Relaxed structures: R-3m CuAlO2(01-12) on R-3m CuCrO2(1-102)

1 cell of CuAlO2(01-12) on 1 of CuCrO2(1-102), with [2-1-10] along [11-20]; the film is strained by +4.8% and +1.4% in the plane and −1.7% along its normal. The learned potential PET-MAD placed the film on the substrate, for up to three pairs of terminations. DFT then relaxed up to 6 Å on each side of the interface, with the rest of the substrate held and the rest of the film rigid, and the same atoms of each slab alone.

The interface (8 Al, 8 Cr, 16 Cu and 32 O atoms), relaxed in r2SCAN+rVV10:
64
Lattice="2.9692 0 0 0 5.962 0 0 0 50.4" pbc="T T F"
O 0.002 3.904 6.896
Cr 1.486 2.896 7.484
Cu 0.001 5.671 7.466
O 2.968 1.534 7.859
O 1.485 3.154 9.401
Cr 2.968 1.928 9.842
Cu 1.486 4.929 9.894
O 1.484 0.74 10.375
O 0 2.414 11.786
Cr 1.485 1.199 12.301
Cu 0 4.18 12.301
O 0 5.946 12.816
O 1.485 1.718 14.218
Cr 0 0.502 14.733
Cu 1.485 3.484 14.733
O 1.485 5.25 15.247
O 0 1.021 16.65
Cu 0 2.787 17.165
Cr 1.485 5.768 17.165
O 0 4.553 17.679
O 1.485 0.324 19.082
Cu 1.485 2.09 19.596
Cr 0 5.071 19.596
O 1.485 3.856 20.112
O 0.001 5.56 21.522
Cu 0.001 1.362 22.037
Cr 1.485 4.346 22.037
O 0.001 3.128 22.546
O 1.486 4.839 23.96
Cu 1.486 0.645 24.481
Cr 0.001 3.622 24.469
O 1.486 2.415 25.029
O 0.002 4.035 26.409
Al 1.487 2.864 26.857
Cu 0.003 5.844 26.851
O 0.003 1.69 27.33
O 1.488 3.266 28.693
Al 0.004 2.1 29.167
Cu 1.489 5.076 29.176
O 1.489 0.926 29.646
O 0.004 2.517 30.992
Al 1.488 1.349 31.477
Cu 0.004 4.331 31.477
O 0.005 0.182 31.98
O 1.488 1.824 33.292
Al 0.004 0.657 33.795
Cu 1.489 3.638 33.794
O 1.49 5.452 34.298
O 0.003 1.131 35.61
Cu 0.004 2.946 36.112
Al 1.488 5.926 36.112
O 0.005 4.759 36.615
O 1.488 0.439 37.927
Cu 1.489 2.253 38.429
Al 0.004 5.234 38.429
O 1.489 4.072 38.913
O 0.003 5.646 40.272
Cu 0.005 1.49 40.71
Al 1.487 4.489 40.752
O 0.004 3.306 41.153
O 1.487 4.828 42.654
Cu 1.488 0.719 43.037
Al 0.004 3.493 42.973
O 1.489 2.529 43.491

The strained slab of R-3m CuAlO2(01-12) alone (8 Al, 8 Cu and 16 O atoms), relaxed in r2SCAN+rVV10:
32
Lattice="2.9692 0 0 0 5.962 0 0 0 30.24" pbc="T T F"
O 0.002 4.045 6.591
Al 1.487 3.085 7.112
Cu 0.003 5.852 7.06
O 0.002 1.747 7.423
O 1.488 3.272 8.924
Al 0.003 2.086 9.323
Cu 1.488 5.086 9.374
O 1.488 0.934 9.8
O 0.004 2.508 11.158
Al 1.488 1.347 11.644
Cu 0.004 4.328 11.643
O 0.005 0.18 12.147
O 1.488 1.821 13.459
Al 0.004 0.654 13.961
Cu 1.488 3.635 13.961
O 1.49 5.449 14.464
O 0.003 1.129 15.776
Cu 0.004 2.943 16.278
Al 1.488 5.924 16.279
O 0.005 4.757 16.782
O 1.488 0.436 18.094
Cu 1.488 2.251 18.596
Al 0.004 5.231 18.596
O 1.489 4.07 19.08
O 0.003 5.643 20.439
Cu 0.004 1.488 20.876
Al 1.487 4.486 20.919
O 0.003 3.303 21.319
O 1.486 4.825 22.821
Al 0.004 3.49 23.139
Cu 1.488 0.716 23.204
O 1.489 2.526 23.658
